Relaxed point defects in Cd2SnGeP4 (I-4)

Each is one defect in a periodic cell, named by the atoms that it adds and removes. Nearby atoms may have rearranged, and its site needn't be the most stable one. Unless it was free, the lattice is the bulk crystal's, which may come from another functional.

One interstitial P atom (Cd12Ge6P25Sn6, charge +2, atomic moments summing to 0.5 μB), loosely relaxed in r2SCAN:
49
Lattice="2.9223 -8.7668 -5.614 2.9223 8.7668 -5.614 8.7668 -2.9223 5.614" pbc="T T T"
Cd 5.822 -0.133 -11.115
Cd 5.808 2.935 -8.432
Cd 7.013 -2.864 -8.327
P 3.972 -4.461 -7.152
P 4.267 1.395 -7.036
P 7.636 -1.051 -6.891
Sn 5.802 -5.776 -5.732
Sn 5.772 0.035 -5.583
Sn 11.649 0.019 -5.621
Cd 8.83 -2.946 -5.534
P 4.717 4.106 -4.319
P 4.466 -7.33 -4.211
P 7.124 -4.266 -4.222
P 4.45 -1.537 -4.159
P 7.236 1.486 -4.156
P 10.379 -1.558 -4.12
P 12.838 -4.411 -4.005
Ge 5.919 -8.601 -2.867
Cd 8.76 -5.766 -2.886
Ge 5.812 -2.912 -2.857
Cd 8.766 -0.066 -2.804
Cd 2.822 -0.021 -2.828
Ge 5.927 2.819 -2.819
Ge 11.641 2.918 -2.828
Cd 8.705 5.834 -2.809
Ge 11.615 -2.87 -2.668
P 4.379 1.597 -1.561
P 7.295 -7.326 -1.503
P 4.493 -4.29 -1.53
P 1.326 -1.611 -1.455
P 7.143 -1.559 -1.497
P 10.279 1.567 -1.51
P 7.166 4.249 -1.483
P 10.229 -10.217 -1.368
P 10.19 -4.209 -1.45
Sn 2.994 -2.909 -0.106
Cd 5.707 -0.005 -0.078
Sn 8.65 2.816 -0.068
Cd 5.841 -5.852 -0.015
Sn 8.633 -2.9 0.005
Cd 11.553 0.018 0.047
Cd 11.535 -5.73 0.061
P 7.273 1.323 1.428
P 10.063 -7.225 1.476
P 7.36 -4.47 1.485
P 4.224 -1.365 1.473
P 9.996 -1.394 1.479
P 10.511 2.309 2.214
Ge 8.535 -0.131 2.775

One interstitial P atom (Cd12Ge6P25Sn6, charge -2, atomic moments summing to 0.5 μB), loosely relaxed in r2SCAN:
49
Lattice="2.9223 -8.7668 -5.614 2.9223 8.7668 -5.614 8.7668 -2.9223 5.614" pbc="T T T"
Cd 5.836 -3.077 -8.476
Cd 5.776 2.89 -8.453
Ge 8.759 0.131 -8.202
P 4.32 -4.638 -7.09
P 7.327 -1.404 -7.148
P 4.221 1.283 -7.148
Sn 5.827 0.011 -5.691
Sn 5.799 -5.937 -5.562
Cd 8.793 -2.888 -5.648
Cd 8.492 3.294 -5.419
Cd 3.042 8.422 -5.394
P 4.496 -1.567 -4.251
P 10.471 -1.523 -4.295
P 4.495 4.296 -4.303
P 7.119 -4.268 -4.225
P 4.483 -7.46 -4.062
P 12.918 -4.481 -4.12
P 7.085 1.57 -4.135
Cd 8.839 0.002 -3.004
P 9.124 -7.766 -2.854
Ge 5.78 -2.957 -2.904
Ge 11.62 -2.989 -2.898
Ge 5.706 2.956 -2.866
Cd 2.952 -0.187 -2.784
Cd 8.012 -5.623 -2.348
P 7.14 4.374 -1.663
P 10.209 -4.327 -1.554
P 4.344 -4.195 -1.558
P 7.28 -1.651 -1.645
P 4.393 1.585 -1.501
P 10.218 1.621 -1.537
P 1.406 -1.706 -1.449
P 10.599 -10.374 -1.21
P 6.774 -7.452 -0.848
Sn 8.967 -8.687 -0.252
Cd 5.817 -0.116 -0.334
Cd 11.666 -5.873 -0.128
Cd 11.642 0.04 -0.116
Sn 8.537 2.905 -0.079
Sn 8.799 -2.921 -0.031
Sn 3.116 -2.711 0.175
P 7.779 0.753 1.321
P 10.131 -7.203 1.418
P 10.328 -1.554 1.413
P 7.438 -4.376 1.503
P 4.872 -0.621 1.976
Ge 8.76 -5.865 2.774
Cd 5.956 -2.798 2.899
Ge 8.991 -0.41 2.911

One interstitial Ge atom (Cd12Ge7P24Sn6, charge +4), loosely relaxed in r2SCAN:
49
Lattice="2.9223 -8.7668 -5.614 2.9223 8.7668 -5.614 8.7668 -2.9223 5.614" pbc="T T T"
Cd 5.844 -2.914 -8.464
Ge 8.537 -0.031 -8.463
Cd 5.805 2.894 -8.43
P 7.299 -1.359 -7.062
P 4.287 1.371 -7.07
P 4.37 -4.433 -7.019
Sn 5.871 -5.835 -5.608
Cd 2.978 -2.909 -5.55
Cd 8.728 -2.871 -5.617
Sn 5.795 0.017 -5.613
Cd 2.947 2.972 -5.611
Sn 11.655 -0.016 -5.377
P 4.403 -7.374 -4.246
P 7.178 -4.278 -4.154
P 7.218 1.53 -4.194
P 12.936 -4.342 -4.114
P 10.282 -1.593 -4.07
P 4.523 -1.521 -4.101
P 4.54 4.337 -4.149
Ge 8.761 -8.817 -2.979
Ge 5.873 2.914 -2.873
Cd 8.831 -5.564 -2.773
Ge 5.86 -2.91 -2.82
Ge 11.68 -2.904 -2.753
Cd 2.939 -0.008 -2.798
Cd 8.727 0.017 -2.793
Ge 11.693 2.902 -2.771
Cd 8.723 5.568 -2.833
P 7.295 -7.588 -1.614
P 4.515 -4.327 -1.556
P 10.229 -9.987 -1.529
P 1.399 -1.587 -1.482
P 7.265 -1.626 -1.455
P 4.456 1.631 -1.516
P 10.294 1.562 -1.472
P 10.389 -4.222 -1.352
P 7.121 4.249 -1.431
Cd 5.835 0.005 -0.259
Sn 2.932 -3.046 -0.136
Sn 8.755 2.959 -0.095
Sn 8.834 -2.864 0.046
Cd 11.656 5.659 0.041
Cd 5.845 -5.745 0.05
P 7.516 -4.479 1.444
P 10.124 -7.173 1.497
P 4.188 -1.389 1.52
P 10.183 -1.339 1.501
P 7.46 1.4 1.607
Ge 8.955 0.049 2.862

One interstitial Ge atom (Cd12Ge7P24Sn6, charge +3, atomic moments summing to 0.5 μB), relaxed in r2SCAN:
49
Lattice="2.9223 -8.7668 -5.614 2.9223 8.7668 -5.614 8.7668 -2.9223 5.614" pbc="T T T"
Cd 5.843 -2.917 -8.452
Ge 8.58 -0.019 -8.457
Cd 5.828 2.898 -8.414
P 7.323 -1.358 -7.068
P 4.295 1.358 -7.072
P 4.351 -4.456 -7.043
Sn 5.863 -5.842 -5.618
Cd 2.96 -2.925 -5.572
Cd 8.739 -2.889 -5.619
Sn 5.811 0.009 -5.613
Cd 2.946 2.957 -5.626
Sn 11.662 -0.012 -5.381
P 4.427 -7.374 -4.221
P 7.174 -4.286 -4.16
P 7.205 1.536 -4.179
P 12.968 -4.318 -4.117
P 10.286 -1.591 -4.067
P 4.517 -1.539 -4.123
P 4.518 4.319 -4.149
Ge 8.754 -8.782 -2.914
Ge 5.861 2.918 -2.86
Cd 8.808 -5.627 -2.785
Ge 5.85 -2.921 -2.823
Ge 11.684 -2.914 -2.759
Cd 2.94 -0.013 -2.818
Cd 8.735 0.024 -2.791
Ge 11.694 2.914 -2.776
Cd 8.746 5.635 -2.827
P 10.268 -10.022 -1.486
P 7.242 -7.523 -1.519
P 4.495 -4.297 -1.517
P 1.392 -1.57 -1.48
P 7.259 -1.626 -1.48
P 4.451 1.621 -1.521
P 10.3 1.574 -1.47
P 10.369 -4.242 -1.382
P 7.15 4.254 -1.446
Cd 5.84 0.001 -0.241
Sn 2.911 -3.005 -0.09
Sn 8.77 2.967 -0.066
Cd 5.838 -5.772 0.038
Sn 8.811 -2.886 0.025
Cd 11.663 5.714 0.031
P 7.495 -4.481 1.447
P 10.134 -7.183 1.518
P 4.215 -1.365 1.481
P 10.173 -1.36 1.474
P 7.457 1.372 1.528
Ge 8.928 0.026 2.825

One interstitial Sn atom (Cd12Ge6P24Sn7, charge +4), loosely relaxed in r2SCAN:
49
Lattice="2.9223 -8.7668 -5.614 2.9223 8.7668 -5.614 8.7668 -2.9223 5.614" pbc="T T T"
Cd 5.842 -2.923 -8.458
Ge 8.511 -0.038 -8.422
Cd 5.798 2.894 -8.437
P 4.283 1.378 -7.068
P 4.402 -4.438 -6.987
P 7.272 -1.366 -7.036
Sn 5.804 5.696 -5.791
Sn 5.885 -5.852 -5.576
Cd 8.713 -2.87 -5.602
Sn 5.78 0.027 -5.598
Cd 2.99 -2.923 -5.538
Cd 2.929 8.567 -5.541
Sn 11.663 -0.024 -5.372
P 4.41 -7.377 -4.216
P 7.206 1.538 -4.184
P 4.515 4.328 -4.162
P 7.196 -4.294 -4.135
P 12.952 -4.335 -4.106
P 10.288 -1.601 -4.071
P 4.525 -1.529 -4.093
Sn 8.767 -8.806 -3.054
Ge 5.856 2.921 -2.88
Cd 8.701 5.567 -2.85
Cd 8.867 -5.548 -2.756
Ge 5.864 -2.922 -2.823
Cd 2.939 -0.016 -2.8
Cd 8.737 0.023 -2.812
Ge 11.679 2.91 -2.796
Ge 11.686 -2.905 -2.75
P 4.504 -4.325 -1.563
P 10.307 -10.024 -1.466
P 7.223 -7.55 -1.526
P 1.381 -1.585 -1.506
P 7.294 -1.649 -1.482
P 4.437 1.642 -1.53
P 10.294 1.572 -1.491
P 7.102 4.262 -1.436
P 10.411 -4.215 -1.326
Cd 5.86 0.01 -0.374
Sn 8.788 3.01 -0.133
Cd 11.687 0.044 -0.005
Cd 5.813 -5.738 0.053
Sn 8.832 -2.872 0.056
P 7.492 -4.477 1.434
P 10.12 -7.172 1.495
P 4.085 -1.435 1.481
P 10.187 -1.348 1.504
P 7.58 1.469 1.59
Ge 9 0.048 2.891

One interstitial Sn atom (Cd12Ge6P24Sn7, charge +2), loosely relaxed in r2SCAN:
49
Lattice="2.9223 -8.7668 -5.614 2.9223 8.7668 -5.614 8.7668 -2.9223 5.614" pbc="T T T"
Cd 5.9 -2.587 -8.079
P 4.532 1.131 -7.306
P 4.213 -4.58 -7.041
P 7.584 -1.246 -6.923
Cd 3.273 2.764 -6.068
Sn 5.856 -5.88 -5.622
Sn 11.615 -0.013 -5.596
Cd 2.907 8.688 -5.575
Cd 8.792 -2.987 -5.503
Sn 5.906 -0.011 -5.545
P 4.503 -7.423 -4.188
P 12.951 -4.373 -4.167
P 4.499 -1.549 -4.158
P 4.477 4.292 -4.194
P 7.142 -4.322 -4.13
P 10.323 -1.549 -4.09
P 7.191 1.592 -4.132
Cd 2.994 -5.792 -2.921
Ge 5.877 -8.73 -2.834
Cd 8.754 -5.831 -2.798
Ge 11.652 -2.973 -2.838
Ge 5.814 -2.931 -2.812
Cd 2.921 -0.005 -2.825
Cd 8.718 -0.017 -2.793
Ge 5.78 2.885 -2.84
P 7.096 4.332 -1.581
P 7.23 -7.409 -1.479
P 4.434 -4.258 -1.474
P 10.3 -4.267 -1.47
P 1.333 -1.566 -1.529
P 7.182 -1.587 -1.479
P 4.451 1.56 -1.485
P 10.292 1.59 -1.513
P 10.167 -10.25 -1.378
Sn 2.88 -2.874 -0.072
Sn 8.572 2.981 -0.133
Cd 5.831 -5.834 -0.037
Cd 11.66 -5.819 0.014
Sn 8.739 -2.919 -0.05
Cd 5.815 -0.025 -0.013
P 10.083 -7.237 1.434
P 7.414 -4.464 1.427
P 4.216 -1.38 1.436
Sn 10.539 1.345 1.41
P 10.073 -1.376 1.472
P 7.367 1.353 1.476
Ge 8.753 -5.843 2.737
Cd 5.797 -2.942 2.702
Ge 8.566 -0.162 2.914

One interstitial Sn atom (Cd12Ge6P24Sn7, charge +3, atomic moments summing to 0.6 μB), relaxed in r2SCAN:
49
Lattice="2.9223 -8.7668 -5.614 2.9223 8.7668 -5.614 8.7668 -2.9223 5.614" pbc="T T T"
Cd 5.848 -2.918 -8.448
Ge 8.561 -0.025 -8.432
Cd 5.819 2.9 -8.411
P 4.293 1.357 -7.068
P 4.376 -4.455 -7.026
P 7.312 -1.364 -7.047
Sn 5.773 5.72 -5.741
Sn 5.867 -5.847 -5.592
Cd 2.97 -2.933 -5.569
Cd 8.736 -2.89 -5.602
Sn 5.802 0.011 -5.599
Cd 8.717 3.007 -5.551
Cd 2.945 8.634 -5.558
Sn 11.673 -0.017 -5.369
P 4.432 -7.366 -4.191
P 7.188 1.537 -4.159
P 4.485 4.299 -4.155
P 7.183 -4.295 -4.145
P 12.997 -4.297 -4.109
P 10.292 -1.594 -4.063
P 4.518 -1.546 -4.114
Sn 8.764 -8.773 -2.984
Ge 5.842 2.922 -2.859
Cd 8.828 -5.616 -2.768
Ge 5.849 -2.933 -2.821
Ge 11.69 -2.914 -2.757
Cd 2.94 -0.024 -2.813
Cd 8.74 0.028 -2.797
Ge 11.685 2.92 -2.804
Cd 8.721 5.637 -2.846
P 4.484 -4.301 -1.52
P 1.374 -1.577 -1.5
P 7.275 -1.642 -1.496
P 4.43 1.632 -1.523
P 10.308 1.584 -1.491
P 10.344 -10.056 -1.421
P 7.18 -7.488 -1.434
P 10.385 -4.238 -1.366
P 7.139 4.265 -1.449
Cd 5.84 -0.004 -0.328
Sn 8.824 3.026 -0.103
Sn 8.808 -2.893 0.03
Cd 11.687 0.02 -0.021
P 7.475 -4.476 1.439
P 4.117 -1.413 1.414
P 10.139 -7.178 1.515
P 10.178 -1.375 1.476
P 7.57 1.435 1.48
Ge 8.969 0.03 2.838

One interstitial Sn atom (Cd12Ge6P24Sn7, charge +1, atomic moments summing to 0.6 μB), relaxed in r2SCAN:
49
Lattice="2.9223 -8.7668 -5.614 2.9223 8.7668 -5.614 8.7668 -2.9223 5.614" pbc="T T T"
Cd 6.084 -2.747 -8.192
P 4.44 1.227 -7.234
P 4.188 -4.638 -7.029
P 7.553 -1.212 -6.955
Cd 3.088 2.783 -5.931
Sn 5.874 -5.89 -5.636
Sn 11.626 -0.059 -5.562
Sn 5.874 0.015 -5.579
Cd 8.767 -2.938 -5.517
Cd 2.976 8.552 -5.469
P 4.524 -7.423 -4.171
P 4.525 -1.565 -4.17
P 7.187 1.594 -4.158
P 4.443 4.303 -4.249
P 12.92 -4.436 -4.124
P 7.185 -4.347 -4.136
P 10.304 -1.551 -4.05
Cd 2.979 -5.81 -2.903
Ge 5.775 2.941 -2.91
Ge 5.914 -8.727 -2.838
Cd 8.831 -5.853 -2.822
Ge 11.669 -2.972 -2.818
Ge 5.854 -2.942 -2.824
Cd 2.953 -0.008 -2.834
Cd 8.711 0.024 -2.774
P 7.011 4.516 -1.758
P 7.296 -7.429 -1.488
P 4.475 -4.276 -1.496
P 10.321 -4.271 -1.454
P 1.38 -1.59 -1.535
P 7.207 -1.597 -1.474
P 4.494 1.584 -1.516
P 10.222 1.671 -1.49
P 10.15 -10.43 -1.213
Sn 8.408 3.149 -0.251
Cd 5.87 -5.861 -0.056
Sn 2.932 -2.901 -0.07
Cd 11.683 -5.847 0.007
Sn 8.765 -2.924 -0.034
Cd 5.906 0.054 -0.032
P 10.088 -7.246 1.438
P 7.43 -4.476 1.417
P 4.257 -1.311 1.371
P 10.055 -1.394 1.511
P 7.495 1.356 1.494
Sn 10.2 1.448 1.453
Cd 5.846 -2.872 2.621
Ge 8.751 -5.859 2.754
Ge 8.481 -0.309 3.034

Cd in place of one P atom (Cd13Ge6P23Sn6, charge -1), relaxed in r2SCAN:
48
Lattice="2.9223 -8.7668 -5.614 2.9223 8.7668 -5.614 8.7668 -2.9223 5.614" pbc="T T T"
Cd 5.791 -3.016 -8.462
Ge 8.704 -0.079 -8.424
Cd 5.761 2.896 -8.3
P 7.283 -1.412 -7.158
P 4.217 -4.505 -7.055
P 4.196 1.258 -7.068
Cd 8.594 -2.862 -5.574
Sn 5.82 -0.014 -5.617
Sn 11.687 -0.043 -5.636
Cd 2.966 2.927 -5.584
Sn 5.829 5.774 -5.571
Cd 2.925 8.715 -5.605
Sn 5.691 -5.859 -5.524
P 4.429 -1.608 -4.158
P 10.356 -1.625 -4.21
P 4.399 -7.423 -4.052
P 7.089 -4.311 -4.112
P 13.021 -4.347 -4.141
Cd 7.379 1.581 -4.065
P 4.518 4.254 -4.09
Cd 8.767 -5.836 -2.887
Ge 11.667 -2.97 -2.842
Ge 5.765 -2.938 -2.788
Cd 2.953 0.004 -2.797
Cd 8.691 5.803 -2.762
Cd 9.101 -0.086 -2.704
Ge 5.807 2.905 -2.617
P 7.3 -7.522 -1.6
P 10.314 -10.16 -1.473
P 10.243 -4.257 -1.489
P 1.417 -1.607 -1.459
P 7.198 -1.497 -1.542
P 4.501 -4.348 -1.367
P 10.364 1.661 -1.39
P 4.328 1.633 -1.345
P 7.129 4.356 -1.321
Cd 6.151 -5.898 -0.073
Cd 11.588 -5.851 0.007
Sn 8.76 -2.835 -0.026
Cd 5.775 0.01 -0.008
Sn 8.716 2.957 0.003
P 7.423 1.349 1.438
P 10.06 -7.257 1.496
P 7.456 -4.391 1.469
P 4.234 -1.41 1.464
P 10.123 -1.352 1.482
Ge 8.773 -5.813 2.802
Ge 8.742 -0.02 2.808

Cd in place of one P atom (Cd13Ge6P23Sn6, charge -3), relaxed in r2SCAN:
48
Lattice="2.9223 -8.7668 -5.614 2.9223 8.7668 -5.614 8.7668 -2.9223 5.614" pbc="T T T"
Cd 5.758 -2.96 -8.424
Ge 8.772 -0.079 -8.44
Cd 5.826 2.901 -8.301
P 7.329 -1.391 -7.168
P 4.185 -4.48 -7.056
P 4.26 1.252 -7.116
Sn 5.722 -5.832 -5.57
Cd 8.634 -2.859 -5.58
Sn 11.708 -0.05 -5.628
Sn 5.909 0.05 -5.632
Cd 3.059 2.887 -5.57
Sn 5.887 5.761 -5.567
P 4.409 -1.512 -4.273
P 13.037 -4.34 -4.189
P 10.369 -1.619 -4.196
P 4.464 -7.423 -4.077
P 7.073 -4.261 -4.132
Cd 7.411 1.584 -4.062
P 4.485 4.353 -4.06
Cd 8.728 -5.807 -2.914
Ge 11.687 -2.963 -2.876
Ge 5.712 -2.848 -2.843
Cd 9.01 -0.066 -2.786
Cd 2.952 0.027 -2.84
Ge 11.712 2.886 -2.752
Cd 8.758 5.78 -2.795
Ge 5.848 2.978 -2.728
P 7.317 -7.496 -1.574
P 10.221 -4.228 -1.554
P 7.214 -1.473 -1.591
P 10.353 -10.156 -1.481
P 1.484 -1.629 -1.461
P 4.549 -4.344 -1.387
P 10.387 1.553 -1.354
P 4.361 1.692 -1.424
P 7.173 4.357 -1.345
Cd 5.808 0.057 -0.091
Cd 6.12 -5.858 -0.034
Cd 11.53 -5.795 -0.013
Sn 8.706 -2.846 -0.047
Cd 0.068 -0.06 -0.014
Sn 8.756 2.919 -0.031
P 4.32 -1.398 1.439
P 10.124 -1.347 1.442
P 7.418 1.374 1.435
P 10.102 -7.276 1.501
P 7.54 -4.442 1.51
Ge 8.759 -0.013 2.773

Cd in place of one P atom (Cd13Ge6P23Sn6, charge -2, atomic moments summing to 0.4 μB), relaxed in r2SCAN:
48
Lattice="2.9223 -8.7668 -5.614 2.9223 8.7668 -5.614 8.7668 -2.9223 5.614" pbc="T T T"
Cd 5.778 -2.973 -8.454
Ge 8.752 -0.071 -8.441
Cd 5.807 2.9 -8.304
P 7.322 -1.399 -7.176
P 4.215 -4.491 -7.066
P 4.237 1.256 -7.1
Sn 5.72 -5.843 -5.557
Cd 8.634 -2.852 -5.584
Sn 5.877 0.016 -5.64
Cd 3.024 2.913 -5.59
Sn 5.869 5.775 -5.582
P 13.032 -4.332 -4.174
P 4.435 -1.559 -4.224
P 10.371 -1.607 -4.206
P 4.442 -7.419 -4.073
P 7.094 -4.28 -4.135
Cd 7.385 1.587 -4.079
P 4.501 4.322 -4.086
Cd 8.758 -5.815 -2.907
Ge 11.68 -2.957 -2.866
Ge 5.758 -2.887 -2.823
Cd 2.967 0.025 -2.832
Cd 9.043 -0.047 -2.774
Cd 8.733 5.8 -2.788
Ge 5.834 2.96 -2.692
P 7.32 -7.503 -1.592
P 7.225 -1.49 -1.564
P 10.344 -10.152 -1.486
P 10.246 -4.241 -1.522
P 1.463 -1.608 -1.473
P 4.54 -4.335 -1.39
P 10.392 1.615 -1.386
P 4.36 1.673 -1.399
P 7.163 4.363 -1.344
Cd 6.135 -5.883 -0.056
Cd 5.804 0.038 -0.064
Sn 8.787 -8.808 -0.025
Cd 11.576 -5.825 -0.01
Sn 8.746 -2.842 -0.038
Cd 0.046 -0.052 -0.011
Sn 8.751 2.943 -0.029
P 4.287 -1.395 1.439
P 7.43 1.37 1.424
P 10.096 -7.263 1.492
P 7.501 -4.417 1.481
P 10.133 -1.341 1.452
Ge 8.796 -5.839 2.821
Ge 8.758 -0.008 2.78

Cd in place of one Ge atom (Cd13Ge5P24Sn6, charge -2), relaxed in r2SCAN:
48
Lattice="2.9223 -8.7668 -5.614 2.9223 8.7668 -5.614 8.7668 -2.9223 5.614" pbc="T T T"
Cd 5.853 -0.008 -11.209
Cd 5.891 -2.962 -8.452
Ge 8.772 -0.045 -8.417
Cd 5.8 2.933 -8.35
P 4.325 -4.511 -7.061
P 7.429 -1.416 -7.092
P 4.295 1.306 -7.03
Sn 5.807 -5.928 -5.576
Cd 2.936 -2.915 -5.618
Sn 5.925 -0.04 -5.643
Sn 5.76 5.875 -5.649
Cd 8.823 -2.919 -5.546
P 7.275 1.451 -4.266
P 4.42 4.362 -4.283
P 7.149 -4.307 -4.153
P 4.513 -1.528 -4.158
P 4.451 -7.405 -4.053
P 13.078 -4.301 -4.078
P 10.396 -1.523 -4.094
Cd 8.794 -5.839 -2.866
Cd 8.731 -0.016 -2.854
Ge 5.823 -2.927 -2.815
Ge 11.723 -2.925 -2.795
Cd 2.913 0.025 -2.814
Cd 5.851 2.915 -2.797
Ge 11.65 2.927 -2.834
Cd 8.791 5.834 -2.746
P 10.352 -10.089 -1.468
P 7.272 -7.45 -1.523
P 10.308 -4.256 -1.479
P 4.447 -4.234 -1.455
P 7.202 -1.579 -1.469
P 1.336 -1.543 -1.542
P 10.248 1.604 -1.526
P 4.359 1.484 -1.357
P 7.322 4.351 -1.348
Cd 5.856 -5.89 -0.062
Cd 11.65 0.057 -0.068
Sn 8.782 -8.771 -0.007
Sn 8.756 -2.908 -0.014
Cd 5.798 -0.022 0.046
Sn 8.81 2.989 0.015
P 7.406 -4.466 1.425
P 10.107 -1.351 1.436
P 7.468 1.377 1.437
P 10.104 -7.208 1.467
P 4.243 -1.437 1.489
Ge 8.792 0.023 2.802

Cd in place of one Ge atom (Cd13Ge5P24Sn6, charge -1, atomic moments summing to 0.6 μB), relaxed in r2SCAN:
48
Lattice="2.9223 -8.7668 -5.614 2.9223 8.7668 -5.614 8.7668 -2.9223 5.614" pbc="T T T"
Cd 5.853 -0.008 -11.207
Cd 5.899 -2.978 -8.429
Ge 8.768 -0.045 -8.412
Cd 5.8 2.936 -8.364
P 4.332 -4.514 -7.058
P 7.432 -1.417 -7.082
P 4.291 1.316 -7.045
Sn 5.804 -5.928 -5.556
Cd 2.938 -2.916 -5.617
Sn 5.902 -0.04 -5.649
Cd 8.817 -2.93 -5.545
P 7.263 1.489 -4.295
P 4.421 4.344 -4.316
P 7.158 -4.312 -4.151
P 4.51 -1.527 -4.158
P 4.449 -7.411 -4.051
P 13.09 -4.302 -4.071
P 10.389 -1.528 -4.102
Cd 8.791 -5.844 -2.86
Ge 5.833 -2.92 -2.823
Ge 11.715 -2.931 -2.786
Cd 2.908 0.014 -2.811
Cd 8.719 -0.002 -2.846
Cd 5.845 2.922 -2.751
Cd 8.812 5.848 -2.758
P 10.355 -10.089 -1.462
P 7.271 -7.454 -1.521
P 10.307 -4.264 -1.478
P 4.454 -4.234 -1.476
P 7.202 -1.569 -1.474
P 1.332 -1.547 -1.534
P 10.238 1.613 -1.524
P 4.344 1.485 -1.361
P 7.348 4.361 -1.359
Cd 5.87 -5.869 -0.084
Cd 11.626 0.026 -0.074
Sn 8.782 -8.771 -0.005
Sn 2.864 -2.888 -0.047
Sn 8.761 -2.909 -0.015
Cd 5.799 -0.024 0.043
Sn 8.809 2.987 0.044
P 7.406 -4.461 1.424
P 10.103 -1.356 1.445
P 7.462 1.37 1.441
P 10.105 -7.209 1.464
P 4.245 -1.432 1.49
Ge 8.733 -5.841 2.778
Ge 8.792 0.022 2.813

Cd in place of one Sn atom (Cd13Ge6P24Sn5, charge -2), relaxed in r2SCAN:
48
Lattice="2.9223 -8.7668 -5.614 2.9223 8.7668 -5.614 8.7668 -2.9223 5.614" pbc="T T T"
Cd 5.836 -0.001 -11.19
Cd 5.898 -2.898 -8.423
Ge 8.778 -0.062 -8.439
Cd 5.794 2.885 -8.404
P 4.303 -4.494 -7.091
P 7.398 -1.317 -7.127
P 4.269 1.325 -7.099
Cd 8.706 -2.885 -5.663
Sn 5.852 -5.847 -5.626
Cd 2.95 -2.9 -5.579
Cd 5.839 -0.004 -5.624
Sn 11.651 0.005 -5.614
Cd 2.954 2.889 -5.643
Sn 5.857 5.81 -5.623
Cd 8.748 2.872 -5.544
P 10.289 -1.539 -4.171
P 4.529 -7.392 -4.143
P 7.168 -4.293 -4.145
P 13.001 -4.286 -4.118
P 4.519 -1.57 -4.127
P 7.17 1.537 -4.116
P 4.522 4.277 -4.148
Cd 8.761 -5.831 -2.806
Ge 5.782 -2.945 -2.808
Ge 11.667 -2.854 -2.812
Cd 2.956 -0.053 -2.816
Cd 8.75 0.045 -2.811
Ge 5.908 2.919 -2.817
Ge 11.693 2.915 -2.797
Cd 8.765 5.842 -2.803
P 10.309 -10.097 -1.454
P 7.213 -7.428 -1.49
P 10.321 -4.255 -1.476
P 7.232 -1.618 -1.488
P 4.476 1.599 -1.489
P 4.471 -4.329 -1.448
P 1.37 -1.587 -1.44
P 10.322 1.592 -1.437
P 7.217 4.288 -1.434
Cd 5.872 0.002 -0.052
Sn 8.774 -2.927 -0.003
Sn 8.773 2.947 0
P 4.303 -1.383 1.417
P 10.09 -7.216 1.452
P 7.439 -4.471 1.477
P 10.116 -1.382 1.481
P 7.432 1.378 1.46
Ge 8.772 -0.002 2.805

Cd in place of one Sn atom (Cd13Ge6P24Sn5, charge -1, atomic moments summing to 0.6 μB), relaxed in r2SCAN:
48
Lattice="2.9223 -8.7668 -5.614 2.9223 8.7668 -5.614 8.7668 -2.9223 5.614" pbc="T T T"
Cd 5.837 0.002 -11.205
Cd 5.867 -2.919 -8.446
Cd 5.82 2.901 -8.432
P 7.366 -1.313 -7.165
P 4.303 -4.492 -7.089
P 4.296 1.328 -7.135
Sn 5.855 -5.843 -5.629
Cd 2.946 -2.911 -5.575
Cd 8.691 -2.863 -5.647
Cd 5.846 -0.003 -5.576
Sn 11.662 0.004 -5.621
Cd 2.956 2.872 -5.62
Cd 8.759 2.88 -5.554
Sn 5.859 5.816 -5.615
P 4.525 -7.39 -4.16
P 7.172 -4.285 -4.15
P 10.296 -1.526 -4.165
P 13.006 -4.284 -4.135
P 4.511 -1.575 -4.129
P 7.176 1.564 -4.117
P 4.528 4.267 -4.149
Ge 5.857 -8.811 -2.839
Cd 8.758 -5.834 -2.811
Ge 5.788 -2.943 -2.801
Ge 11.661 -2.883 -2.813
Cd 2.956 -0.053 -2.808
Cd 8.739 0.036 -2.803
Ge 5.9 2.925 -2.79
Ge 11.696 2.912 -2.785
P 10.313 -10.099 -1.463
P 7.211 -7.427 -1.49
P 10.315 -4.267 -1.472
P 7.228 -1.618 -1.482
P 4.477 1.594 -1.482
P 4.47 -4.32 -1.449
P 1.375 -1.59 -1.438
P 10.316 1.576 -1.441
P 7.217 4.309 -1.431
Sn 8.777 -2.93 0.004
Cd 5.869 0 -0.043
Sn 8.762 2.94 0.01
P 4.304 -1.386 1.427
P 10.087 -7.216 1.454
P 7.443 -4.478 1.476
P 10.118 -1.389 1.486
P 7.427 1.375 1.464
Cd 5.854 -2.925 2.805
Ge 8.774 0.002 2.807

Ge in place of one Cd atom (Cd11Ge7P24Sn6, charge +2), relaxed in r2SCAN:
48
Lattice="2.9223 -8.7668 -5.614 2.9223 8.7668 -5.614 8.7668 -2.9223 5.614" pbc="T T T"
Cd 5.89 -2.919 -8.422
Ge 8.73 -0.072 -8.42
Cd 5.79 2.94 -8.436
P 4.295 -4.487 -7.106
P 4.315 1.355 -7.074
P 7.374 -1.365 -7.038
Sn 5.831 -5.846 -5.678
Cd 8.735 -2.983 -5.581
Ge 14.607 -2.925 -5.611
Sn 5.827 -0.001 -5.594
Sn 11.648 0.007 -5.566
Cd 2.938 2.933 -5.616
Sn 5.85 5.853 -5.561
P 4.395 -7.465 -4.23
P 13.134 -4.228 -4.228
P 7.186 1.546 -4.151
P 7.125 -4.353 -4.121
P 10.323 -1.563 -4.144
P 4.472 -1.55 -4.133
P 4.508 4.291 -4.135
Cd 8.772 -5.85 -2.815
Ge 5.815 -2.927 -2.813
Ge 11.724 -2.864 -2.827
Cd 2.938 0.033 -2.801
Cd 8.735 -0.009 -2.81
Ge 5.856 2.908 -2.81
Ge 11.618 2.964 -2.817
Cd 8.774 5.799 -2.79
P 7.208 -7.446 -1.509
P 10.36 -4.271 -1.536
P 4.413 -4.248 -1.489
P 7.211 -1.601 -1.476
P 4.49 1.57 -1.456
P 10.321 1.561 -1.493
P 10.388 -10.194 -1.374
P 1.301 -1.471 -1.386
P 7.217 4.248 -1.448
Sn 8.802 -2.927 -0.06
Cd 5.823 -5.846 -0.023
Cd 11.687 -5.833 -0.014
Cd 5.89 0.008 0.013
Sn 8.792 2.894 -0.043
P 7.418 -4.441 1.417
P 10.135 -1.398 1.439
P 10.086 -7.166 1.474
P 4.297 -1.37 1.495
P 7.472 1.371 1.507
Ge 8.837 -0.039 2.797
